Relaxed structures: amorphous Ge37Te50Se13

A learned potential made each cell by melting and quenching, and DFT then relaxed it at 0 K.

A cell of the glass, with its volume free (37 Ge, 13 Se and 50 Te atoms), relaxed in r2SCAN+rVV10:
100
Lattice="14.5623 0 0 0 14.5623 0 0 0 14.5623" pbc="T T T"
Se 2.304 7.424 0.314
Te 10.185 3.534 0.494
Te 0.234 12.812 0.481
Ge 7.737 2.629 0.614
Te 9.733 6.979 0.776
Te 4.048 4.011 1.212
Te 0.612 2.147 1.348
Te 6.091 7.783 1.45
Te 10.901 11.71 1.426
Te 3.971 0.168 1.586
Te 7.683 0.201 1.577
Ge 11.105 9.055 1.624
Te 11.965 0.064 1.85
Te 13.706 8.871 1.837
Ge 3.83 6.531 1.969
Ge 2.477 12.478 1.966
Ge 4.647 9.854 2.114
Ge 13.41 11.439 2.284
Se 6.995 4.093 2.412
Ge 12.841 2.534 2.719
Ge 9.34 4.175 2.914
Te 6.449 11.523 2.995
Ge 9.788 0.462 3.141
Se 12.583 5.553 3.236
Ge 2.061 1.189 3.444
Te 1.251 5.152 3.621
Ge 5.514 14.031 3.734
Te 2.651 9.631 3.778
Te 9.851 8.642 3.964
Ge 10.444 6.075 4.103
Ge 3.163 6.927 4.404
Se 14.314 12.021 4.42
Se 9.999 2.461 4.46
Ge 2.844 3.31 4.667
Te 14.193 1.828 4.926
Te 9.328 13.091 4.859
Te 5.055 4.773 5.236
Te 3.037 13.639 5.223
Se 14.158 7.99 5.439
Se 6.298 8.245 5.374
Ge 13.754 5.482 5.469
Ge 7.56 10.52 5.537
Ge 12.941 13.774 5.554
Te 6.425 1.815 6.077
Ge 4.312 9.383 6.494
Te 10.814 5.774 6.676
Ge 11.326 8.557 6.712
Ge 8.377 0.124 6.767
Ge 4.132 0.807 6.924
Te 5.548 11.777 6.997
Te 2.36 2.737 7.25
Te 11.529 11.816 7.423
Te 0.395 13.901 7.512
Ge 7.214 7.549 7.602
Se 10.117 1.481 7.652
Ge 4.006 5.124 7.722
Ge 0.319 8.009 7.681
Te 7.953 4.999 7.78
Te 1.195 10.536 7.944
Te 8.997 9.387 8.049
Te 1.407 5.75 8.408
Te 13.072 3.052 8.652
Te 7.969 12.997 8.741
Te 4.879 7.717 8.786
Ge 13.281 10.766 8.983
Te 12.782 8.161 9.284
Ge 10.601 14.285 9.302
Te 5.829 4.235 9.447
Te 4.196 14.368 9.408
Te 13.512 0.443 9.673
Ge 6.793 0.521 10.114
Ge 2.941 10.175 10.217
Te 3.435 2.224 10.761
Te 5.801 11.223 11.044
Ge 12.539 3.761 11.115
Se 9.923 11.677 11.208
Te 10.301 5.163 11.276
Te 13.449 12.009 11.322
Te 7.786 7.832 11.565
Se 1.783 8.453 11.593
Te 1.681 12.26 11.58
Te 9.841 1.146 11.713
Te 14.473 5.404 11.703
Se 3.664 5.054 12.136
Ge 9.405 9.686 12.423
Te 6.434 13.567 12.405
Te 12.449 1.566 12.631
Se 11.655 8.896 12.639
Ge 3.71 7.537 12.849
Te 1.676 1.655 13.003
Ge 5.995 9.258 13.121
Se 6.428 2.566 13.224
Ge 9.167 13.132 13.151
Ge 11.227 6.632 13.251
Ge 5.671 4.916 13.703
Ge 1.244 10.395 13.659
Ge 1.915 4.226 13.939
Te 13.407 5.623 14.233
Te 8.132 10.635 14.495
Te 3.832 11.155 14.5

A cell of the glass, with its volume free (37 Ge, 13 Se and 50 Te atoms), relaxed in r2SCAN+rVV10:
100
Lattice="14.8085 0 0 0 14.8085 0 0 0 14.8085" pbc="T T T"
Se 6.952 9.286 0.162
Ge 13.009 10.682 0.229
Te 4.641 12.52 0.475
Te 12.128 2.59 0.617
Ge 2.071 12.971 0.678
Te 3.339 7.983 0.901
Te 5.225 1.447 1.068
Ge 9.177 9.27 1.086
Ge 5.885 7.426 1.179
Te 10.155 6.878 1.343
Te 2.571 4.124 1.365
Se 1.175 10.877 1.392
Te 13.111 13.427 1.623
Ge 0.151 4.999 1.68
Te 10.542 14.364 2.011
Ge 6.259 3.606 2.123
Ge 3.441 10.335 2.308
Te 1.785 0.235 2.397
Se 12.439 9.594 2.438
Te 8.859 3.133 2.591
Te 0.2 7.221 3.202
Se 14.016 3.492 3.299
Ge 9.352 10.416 3.326
Ge 2.999 6.598 3.458
Te 6.707 11.128 3.528
Ge 12.955 11.608 3.514
Ge 5 0.482 3.599
Te 6.396 6.742 3.643
Ge 2.288 2.89 3.87
Te 7.667 14.705 4.294
Te 5.014 3.081 4.624
Ge 0.406 14.425 4.56
Se 13.022 0.497 4.686
Te 0.414 11.775 4.842
Ge 14.628 5.187 4.893
Te 9.503 8.238 4.878
Ge 5.759 8.998 4.851
Te 3.154 9.017 4.963
Te 8.691 3.861 5.233
Te 10.891 12.116 5.213
Se 2.051 4.779 5.532
Ge 7.019 12.488 5.913
Se 13.338 8.968 6.156
Te 4.306 12.636 6.174
Ge 7.822 1.574 6.374
Ge 11.086 9.686 6.378
Se 13.105 5.421 6.664
Te 1.374 0.494 6.771
Te 7.283 9.006 6.994
Ge 13.477 0.728 7.14
Te 10.33 0.979 7.421
Ge 14.476 10.791 7.403
Te 4.596 1.793 7.474
Se 4.851 5.844 7.614
Te 12.533 12.65 7.653
Ge 13.698 3.307 7.798
Te 10.43 6.789 8.304
Ge 9.477 13.285 8.371
Ge 5.435 3.868 8.84
Te 8.074 3.937 8.763
Te 1.595 7.889 8.795
Ge 4.715 12.329 8.768
Te 10.446 9.472 8.923
Te 1.236 4.045 8.969
Te 5.508 9.596 9.173
Ge 4.128 7.375 9.3
Te 7.282 14.769 9.52
Se 12.071 3.525 9.627
Te 2.044 12.367 9.569
Ge 9.433 1.687 9.9
Ge 8.294 6.457 9.909
Te 3.661 0.783 10.187
Se 14.299 0.514 10.304
Ge 1.425 9.929 10.454
Ge 1.394 1.971 10.645
Se 13.363 6.334 10.635
Te 13.709 10.494 10.839
Te 10.691 13.196 10.826
Ge 0.916 5.832 11.116
Te 4.477 3.8 11.27
Ge 13.174 2.335 11.394
Te 4.865 6.558 11.666
Ge 8.248 13.575 11.658
Te 9.935 5.579 11.991
Ge 13.036 8.221 11.975
Te 6.73 11.551 12.095
Ge 2.961 12.398 12.173
Te 10.379 8.291 12.257
Te 2.941 9.755 12.512
Te 0.453 3.296 12.774
Ge 5.113 13.6 12.822
Te 11.122 1.916 12.956
Se 1.135 13.503 13.357
Te 8.037 0.182 13.847
Te 14.295 8.137 14.231
Te 10.345 10.973 14.226
Ge 10.473 13.867 14.201
Te 13.224 5.205 14.522
Te 6.409 5.246 14.62
Ge 9.141 4.886 14.697

A cell of the glass, with its volume free (37 Ge, 13 Se and 50 Te atoms), relaxed in r2SCAN+rVV10:
100
Lattice="14.7306 0 0 0 14.7306 0 0 0 14.7306" pbc="T T T"
Ge 6.585 6.056 0.33
Ge 1.501 13.102 0.373
Se 14.349 2.555 0.476
Te 9.138 6.681 0.548
Se 4.129 10.417 1.129
Ge 8.595 3.087 1.194
Se 8.737 0.542 1.441
Te 9.426 10.689 1.423
Ge 2.044 9.399 1.546
Te 13.956 6.396 1.584
Te 0.03 11.046 1.599
Te 5.011 13.89 1.741
Te 4.889 6.574 2.224
Te 12.37 4.523 2.834
Te 1.809 0.235 2.867
Te 5.367 2.606 2.983
Ge 10.478 1.577 3.052
Ge 4.671 11.703 3.103
Te 12.357 14.358 3.184
Ge 7.031 0.099 3.276
Te 1.825 4.405 3.435
Se 2.033 8.169 3.52
Te 6.737 8.252 3.511
Te 8.518 12.284 3.524
Te 12.585 8.692 4.017
Ge 3.033 2.199 4.117
Te 8.537 4.991 4.119
Ge 14.358 0.962 4.182
Ge 14.285 3.473 4.253
Ge 0.541 9.957 4.606
Ge 6.485 10.83 4.618
Ge 11.425 11.142 4.823
Te 2.72 12.118 4.826
Ge 6.36 3.956 5.034
Ge 9.498 1.16 5.516
Te 12.255 6.725 5.906
Se 11.074 3.006 6.054
Te 4.616 5.57 6.057
Ge 6.186 7.713 6.14
Te 6.552 13.318 6.14
Te 4.1 9.988 6.247
Se 14.624 0.207 6.456
Se 3.464 1.853 6.459
Te 8.527 6.268 6.621
Te 9.642 10.073 6.719
Te 13.334 11.769 6.672
Te 7.337 2.219 6.838
Te 14.53 4.246 6.761
Te 1.672 8.476 6.964
Ge 1.227 2.063 7.243
Ge 8.545 12.481 7.527
Te 10.305 14.382 7.566
Ge 12.678 2.255 7.843
Ge 9.216 3.845 8.056
Te 13.388 7.796 8.227
Ge 11.993 10.131 8.16
Te 1.835 12.405 8.352
Ge 4.815 11.967 8.521
Ge 1.977 9.899 9.184
Te 7.47 7.951 9.459
Se 7.566 11.698 9.617
Te 1.685 2.306 9.789
Te 13.154 14.509 10.01
Te 4.406 9.753 10.115
Te 4.754 14.641 10.106
Te 11.892 3.44 10.231
Te 10.138 7.135 10.188
Te 7.55 3.02 10.261
Te 4.583 4.706 10.437
Te 11.463 11.405 10.428
Te 2.53 6.563 10.609
Ge 0.551 13.099 10.578
Te 0.121 9.109 10.799
Ge 14.026 2.022 10.984
Ge 6.965 13.542 11.103
Ge 6.485 6.314 11.223
Te 8.94 0.504 11.573
Ge 2.613 14.026 11.632
Ge 10.534 9.284 11.724
Ge 8.155 4.706 12.141
Ge 12.124 6.304 12.125
Se 14.326 5.239 12.34
Ge 14.657 11.373 12.341
Se 8.35 9.76 12.526
Te 2.624 11.678 12.919
Te 10.484 13.228 12.923
Se 2.606 1.13 13.189
Ge 2.972 6.836 13.175
Te 5.491 7.776 13.248
Ge 0.21 1.32 13.29
Ge 10.263 5.146 13.424
Te 12.238 8.6 13.543
Te 6.257 12.742 13.491
Ge 8.618 11.709 13.896
Se 14.122 13.915 13.949
Te 6.524 3.626 13.979
Se 1.385 8.343 14.193
Te 10.664 2.767 14.325
Te 2.894 4.625 14.518
Ge 0.252 4.76 14.558

A cell of the glass, with its volume free (37 Ge, 13 Se and 50 Te atoms), relaxed in r2SCAN+rVV10:
100
Lattice="14.7988 0 0 0 14.7988 0 0 0 14.7988" pbc="T T T"
Ge 5.966 1.165 0.036
Te 13.837 1.267 0.164
Ge 4.468 4.517 0.303
Te 0.907 8.715 0.606
Te 8.136 10.854 0.574
Ge 8.879 13.413 1.144
Te 4.678 10.467 1.155
Te 3.324 2.418 1.368
Te 11.455 12.74 1.424
Te 1.177 13.079 1.424
Te 9.695 1.496 1.683
Ge 2.163 10.685 1.82
Ge 12.087 0.444 1.877
Te 4.465 6.306 2.228
Ge 11.019 6.656 2.177
Te 8.438 6.897 2.277
Te 0.734 4.164 2.412
Te 11.563 4.179 2.764
Se 6.841 3.255 3.296
Te 7.448 13.495 3.354
Te 12.836 7.902 3.557
Ge 4.666 2.435 3.681
Ge 2.632 5.264 3.803
Ge 13.65 5.41 3.776
Ge 0.917 12.746 4.049
Ge 9.517 0.216 4.122
Se 9.674 10.155 4.097
Te 4.428 14.687 4.146
Se 2.261 10.767 4.219
Te 12.909 0.951 4.359
Ge 8.167 8.338 4.386
Te 5.609 8.856 4.422
Te 13.431 11.631 4.66
Te 1.802 7.462 4.93
Ge 8.281 2.192 5.023
Te 1.884 0.011 5.391
Se 3.531 3.696 5.385
Te 10.272 3.782 5.928
Ge 12.488 13.675 5.941
Te 13.775 4.589 6.299
Ge 9.868 10.615 6.443
Te 5.487 12.456 6.367
Te 6.296 5.621 6.494
Ge 8.37 7.247 6.585
Ge 5.441 9.921 6.811
Te 10.029 13.175 6.877
Ge 0.411 6.62 6.978
Se 10.67 6.857 7.014
Te 6.958 1.491 7.136
Ge 11.444 9.066 7.643
Te 1.651 11.399 7.713
Te 14.193 13.894 7.865
Te 14.001 8.701 8.051
Te 7.809 9.394 8.06
Ge 3.686 12.926 8.242
Ge 6.744 3.774 8.345
Te 3.437 9.201 8.356
Te 3.366 0.664 8.482
Se 14.679 2.06 8.521
Ge 10.49 3.453 8.59
Se 10.941 1.127 8.869
Te 1.844 6.061 9.096
Ge 6.959 12.561 9.39
Ge 0.166 4.141 9.74
Te 12.351 5.165 9.75
Te 5.798 7.334 9.663
Se 4.887 3.536 9.884
Te 8.587 4.541 10.002
Te 10.917 9.939 10.026
Ge 13.593 12.071 10.298
Se 4.693 12.323 10.28
Ge 5.057 1.151 10.436
Te 7.533 0.325 10.461
Ge 14.434 1.165 10.76
Ge 11.976 0.903 11.012
Ge 12.704 8.471 11.495
Te 7.622 10.847 11.535
Te 0.694 13.729 11.604
Ge 5.698 8.913 11.712
Se 14.644 10.092 11.724
Te 11.541 13.282 11.862
Te 0.733 3.129 12.08
Ge 5.886 5.401 12.184
Se 3.469 9.461 12.177
Ge 11.816 4.67 12.339
Te 10.736 2.36 12.77
Te 4.106 0.799 12.857
Se 10.026 6.092 13.042
Se 3.487 5.293 13.095
Te 8.118 14.519 13.545
Ge 6.832 12.196 13.618
Te 13.743 5.636 13.831
Te 6.616 7.65 13.783
Te 11.639 9.508 13.909
Ge 13.602 13.499 13.883
Ge 14.178 10.621 14.126
Te 4.323 12.704 14.194
Ge 3.742 8.22 14.326
Te 6.885 3.748 14.391
Ge 11.631 6.991 14.594

A cell of the glass, with its volume free (37 Ge, 13 Se and 50 Te atoms), relaxed in r2SCAN+rVV10:
100
Lattice="14.7158 0 0 0 14.7158 0 0 0 14.7158" pbc="T T T"
Te 7.69 6.029 0.048
Te 2.615 0.702 0.32
Te 11.582 10.689 0.51
Te 5.687 12.341 0.488
Te 10.069 14.164 0.799
Te 10.376 3.181 1.019
Te 2.377 8.006 1.068
Ge 5.368 5.592 1.52
Te 11.481 7.348 1.575
Ge 3.049 12.975 1.606
Te 13.547 1.909 1.741
Ge 9.533 5.522 1.854
Ge 13.67 5.84 1.958
Se 8.312 8.933 2.146
Ge 9.422 11.068 2.125
Ge 1.379 1.785 2.29
Te 6.591 3.382 2.615
Ge 7.312 12.341 2.593
Te 0.067 12.972 2.771
Ge 0.809 7.227 3.014
Te 3.333 9.823 2.95
Te 2.488 3.965 3.142
Se 14.081 9.249 3.276
Se 7.522 14.595 3.281
Te 13.167 3.888 3.612
Ge 1.058 10.823 3.844
Ge 1.509 0.094 4.04
Te 3.878 13.875 4.082
Ge 10.87 7.867 4.299
Te 9.34 5.617 4.43
Te 4.936 6.677 4.521
Te 6.276 10.952 4.533
Te 10.691 11.114 4.518
Te 11.128 13.921 4.578
Ge 6.489 4.37 5.085
Ge 2.334 7.516 5.183
Te 13.299 6.964 5.323
Ge 8.615 13.934 5.343
Ge 2.096 3.252 5.649
Te 0.484 1.178 6.159
Se 7.982 1.367 6.33
Ge 8.157 11.58 6.327
Te 1.447 11.294 6.379
Te 13.751 12.752 6.474
Te 4.554 2.827 6.614
Te 12.603 4.838 7.003
Te 1.663 5.483 7.101
Ge 5.307 7.162 7.106
Se 7.585 7.783 7.281
Te 11.175 8.554 7.537
Te 3.715 9.193 7.654
Ge 4.154 5.03 8.096
Te 11.705 1.286 8.166
Te 6.213 12.951 8.193
Ge 9.2 1.814 8.292
Te 8.597 4.303 8.711
Te 10.553 12.32 8.757
Ge 12.081 6.52 8.95
Ge 14.628 12.614 8.982
Ge 5.474 10.57 9.089
Te 2.351 13.656 9.083
Ge 7.478 9.104 9.303
Ge 9.888 9.853 9.395
Te 14.448 10.11 9.647
Te 0.194 3.154 9.85
Ge 8.33 13.167 9.838
Ge 10.765 4.806 10.118
Ge 12.32 2.817 10.208
Se 3.708 4.024 10.25
Se 8.516 0.77 10.378
Ge 6.042 2.247 10.398
Te 14.135 6.89 10.494
Se 13.569 14.096 10.526
Te 6.822 7.33 11.084
Te 4.301 11.105 11.341
Ge 1.131 14.345 11.293
Te 10.723 9.149 11.738
Ge 13.016 10.713 11.807
Se 2.918 7.391 11.875
Te 4.761 0.287 12.019
Ge 4.602 5.558 12.078
Te 8.148 11.942 12.122
Te 1.176 2.134 12.197
Ge 4.833 8.711 12.236
Se 11.909 1.871 12.373
Se 6.897 3.42 12.353
Se 10.284 5.397 12.38
Ge 12.776 7.312 12.821
Te 1.201 12.373 13.062
Te 11.576 12.775 13.336
Ge 6.798 13.896 13.308
Ge 11.699 3.895 13.598
Te 14.29 9.365 13.717
Te 8.429 1.111 14.062
Ge 5.39 2.286 14.083
Te 14.105 5.051 14.134
Te 14.021 14 14.215
Te 3.604 4.401 14.343
Ge 7.904 8.764 14.401
Se 5.38 8.643 14.536

A cell of the glass, with its volume free (37 Ge, 13 Se and 50 Te atoms), relaxed in r2SCAN+rVV10:
100
Lattice="14.7318 0 0 0 14.7318 0 0 0 14.7318" pbc="T T T"
Ge 4.966 3.862 0.444
Se 2.931 9.124 0.434
Te 14.693 11.465 0.523
Te 4.74 0.582 0.672
Ge 9.573 8.434 0.955
Te 2.169 4.098 1.419
Ge 9.196 1.214 1.455
Ge 11.282 12.339 1.532
Te 8.675 13.216 1.686
Se 13.32 4.601 1.846
Te 9.017 5.27 2.347
Te 11.968 8.276 2.356
Ge 0.65 0.557 2.469
Ge 0.723 12.706 2.71
Ge 0.529 5.491 2.901
Te 3.323 0.505 3.045
Te 11.432 1.281 3.028
Ge 11.53 5.74 2.966
Te 0.857 8.052 3.059
Te 5.79 4.209 3.201
Te 4.636 7.114 3.243
Te 7.054 1.489 3.297
Te 9.587 9.636 3.414
Te 2.872 11.3 3.433
Ge 3.295 3.209 3.886
Te 6.82 10.855 3.87
Te 13.579 11.749 4.316
Ge 6.125 8.503 4.89
Te 0.112 1.386 5.056
Ge 2.628 7.431 5.133
Ge 10.738 2.579 5.16
Te 1.441 4.878 5.275
Te 11.651 5.014 5.46
Te 8.32 7.282 5.514
Te 13.63 8.197 5.51
Te 10.093 13.144 5.58
Te 8.176 2.364 5.69
Te 2.77 12.714 5.83
Ge 12.827 14.382 5.91
Ge 7.87 11.892 6.099
Te 4.081 2.132 6.376
Ge 0.407 11.711 6.431
Te 6.687 5.399 6.833
Se 11.36 8.709 6.84
Te 4.74 9.28 6.967
Ge 1.786 0.752 7.091
Te 0.683 9.234 7.353
Te 11.649 1.693 7.476
Te 6.299 13.484 7.508
Ge 9.283 0.18 7.571
Te 8.472 10.137 8.033
Te 13.96 13.299 8.126
Ge 5.162 6.997 8.181
Se 3.128 5.798 8.312
Ge 11.087 11.311 8.298
Te 0.782 3.058 8.381
Ge 3.699 3.423 8.761
Se 9.859 6.024 9.023
Ge 11.486 7.799 9.017
Ge 7.757 12.306 9.341
Te 6.646 3.282 9.413
Te 13.804 6.598 9.381
Te 2.757 10.743 9.814
Te 9.988 13.454 10.009
Se 4.139 14.604 9.963
Te 6.133 7.752 10.511
Te 11.256 9.758 10.642
Te 0.034 1.717 10.658
Ge 5.408 1.678 11.021
Te 9.966 2.509 10.995
Ge 10.357 5.057 11.143
Se 6.41 11.388 11.054
Ge 3.942 8.942 11.325
Ge 14.646 8.587 11.38
Ge 12.767 5.594 11.602
Se 14.525 12.836 11.573
Te 2.232 7.02 11.717
Ge 5.133 13.28 11.675
Ge 1.254 10.935 12.111
Te 3.668 3.166 12.313
Ge 6.235 5.145 12.268
Te 14.547 3.868 12.407
Se 6.559 0.227 12.608
Ge 11.99 2.031 12.732
Te 8.877 6.521 12.824
Ge 2.965 0.627 13.241
Te 13.297 7.352 13.407
Te 3.399 12.36 13.449
Ge 4.486 9.939 13.602
Ge 8.36 12.054 13.838
Ge 14.181 13.561 13.8
Se 7.241 3.185 14.005
Se 0.75 0.821 14.324
Te 10.648 10.559 14.27
Te 11.693 14.234 14.254
Se 11.267 3.667 14.444
Se 5.21 6.3 14.377
Ge 2.689 6.759 14.457
Ge 9.09 4.552 14.568
Te 6.883 9.832 14.583
